Relaxed point defects in YLa4Au2Bi (I4/mcm)

Each is one defect in a periodic cell, named by the atoms that it adds and removes. Nearby atoms may have rearranged, and its site needn't be the most stable one. Unless it was free, the lattice is the bulk crystal's, which may come from another functional.

One La vacancy (Au16Bi8La31Y8, net moment 6.3 μB), relaxed in r2SCAN+rVV10:
63
Lattice="-8.5073 -8.5073 0 0 -17.0146 0 -17.0146 -17.0146 13.3128" pbc="T T T"
Au -3.032 -15.793 0.035
Au -7.307 -13.911 0.052
Au -3.109 -7.362 0.052
Au -1.15 -3.054 0.052
Y -4.591 -21.106 0.261
Y -8.345 -17.352 0.261
La -9.673 -22.434 1.784
La -9.887 -14.141 1.845
La -2.865 -18.34 1.859
La -5.579 -15.626 1.859
La -7.138 -11.391 1.891
La -2.939 -9.843 1.875
La -5.59 -7.192 1.875
Bi -8.499 -25.48 3.321
Bi -12.719 -21.26 3.321
Bi -8.548 -16.978 3.407
Bi -12.725 -12.802 3.407
La -14.219 -26.98 4.572
La -11.406 -24.167 4.732
La -7.132 -22.6 4.795
La -9.84 -19.893 4.795
La -14.097 -18.35 4.798
La -11.401 -15.655 4.837
La -7.162 -14.107 4.778
La -9.854 -11.416 4.778
Au -11.627 -26.729 6.563
Y -8.512 -25.508 6.635
Au -13.968 -24.388 6.563
Y -12.748 -21.273 6.635
Au -15.827 -20.081 6.645
Y -12.772 -29.734 6.677
Au -15.824 -28.585 6.669
Y -16.973 -25.533 6.677
Au -9.702 -22.463 6.667
Au -11.572 -18.22 6.671
Au -13.966 -15.826 6.671
Au -9.675 -13.929 6.674
La -15.67 -31.126 8.536
La -18.365 -28.431 8.536
La -14.095 -26.856 8.495
La -11.463 -24.224 8.48
La -15.654 -22.626 8.521
La -18.373 -19.907 8.521
La -14.115 -18.369 8.518
La -11.387 -15.641 8.527
Bi -17.006 -25.503 10.026
Bi -21.25 -21.26 10.026
Bi -12.784 -21.265 9.972
Bi -17.011 -17.038 9.972
La -18.394 -31.154 11.367
La -15.676 -28.437 11.394
La -19.893 -26.815 11.434
La -22.561 -24.147 11.434
La -19.92 -35.413 11.486
La -22.652 -32.681 11.486
La -15.681 -19.935 11.475
La -18.407 -22.66 11.563
Au -24.329 -39.564 13.186
Au -18.295 -28.582 13.186
Au -22.433 -35.194 13.286
Y -17.013 -33.989 13.306
Y -21.228 -29.774 13.306
Au -22.457 -26.711 13.294
